Relaxed crystal structures

Zn3N2 (Ia-3), relaxed in r2SCAN+rVV10:
{"group": "Ia-3", "cell": {"a": 9.686}, "sites": [["Zn", "48e", 0.0995, 0.1484, 0.6235], ["N", "8a", 0, 0, 0], ["N", "24d", 0.271, 0, 0.25]]}

Zn2NBr (Pna21), relaxed in r2SCAN+rVV10:
{"group": "Pna2_1", "cell": {"a": 6.19, "b": 7.546, "c": 6.039}, "sites": [["Zn", "4a", 0.018, 0.0304, 0], ["Zn", "4a", 0.1289, 0.6814, 0.1872], ["N", "4a", 0.0719, 0.1274, 0.7207], ["Br", "4a", 0.0835, 0.6199, 0.7241]]}

LiZnN (F-43m), relaxed in r2SCAN+rVV10:
{"group": "F-43m", "cell": {"a": 4.85}, "sites": [["Li", "4a", 0, 0, 0], ["Zn", "4b", 0.5, 0.5, 0.5], ["N", "4c", 0.25, 0.25, 0.25]]}

Zn2NI (Pnma), relaxed in r2SCAN+rVV10:
{"group": "Pnma", "cell": {"a": 6.354, "b": 6.23, "c": 7.882}, "sites": [["Zn", "4a", 0, 0, 0], ["Zn", "4c", 0.1532, 0.25, 0.3016], ["N", "4c", 0.4416, 0.25, 0.3733], ["I", "4c", 0.4178, 0.25, 0.8815]]}

Zn2NBr (Pnma), relaxed in r2SCAN+rVV10:
{"group": "Pnma", "cell": {"a": 6.184, "b": 6.068, "c": 7.587}, "sites": [["Zn", "4a", 0, 0, 0], ["Zn", "4c", 0.1212, 0.25, 0.3236], ["N", "4c", 0.4248, 0.25, 0.3722], ["Br", "4c", 0.4137, 0.25, 0.8824]]}

Zn3MoN4 (Pmn21), relaxed in r2SCAN+rVV10:
{"group": "Pmn2_1", "cell": {"a": 6.481, "b": 5.605, "c": 5.282}, "sites": [["Zn", "2a", 0, 0.1672, 0], ["Zn", "4b", 0.2486, 0.3323, 0.4989], ["Mo", "2a", 0, 0.83, 0.5003], ["N", "2a", 0, 0.1437, 0.6167], ["N", "2a", 0, 0.8291, 0.15], ["N", "4b", 0.2372, 0.6732, 0.6161]]}

Zn2NCl (Pna21), relaxed in r2SCAN+rVV10:
{"group": "Pna2_1", "cell": {"a": 6.097, "b": 7.288, "c": 5.901}, "sites": [["Zn", "4a", 0.0263, 0.0453, 0], ["Zn", "4a", 0.1154, 0.6712, 0.1569], ["N", "4a", 0.0806, 0.1279, 0.7061], ["Cl", "4a", 0.0849, 0.6213, 0.7096]]}
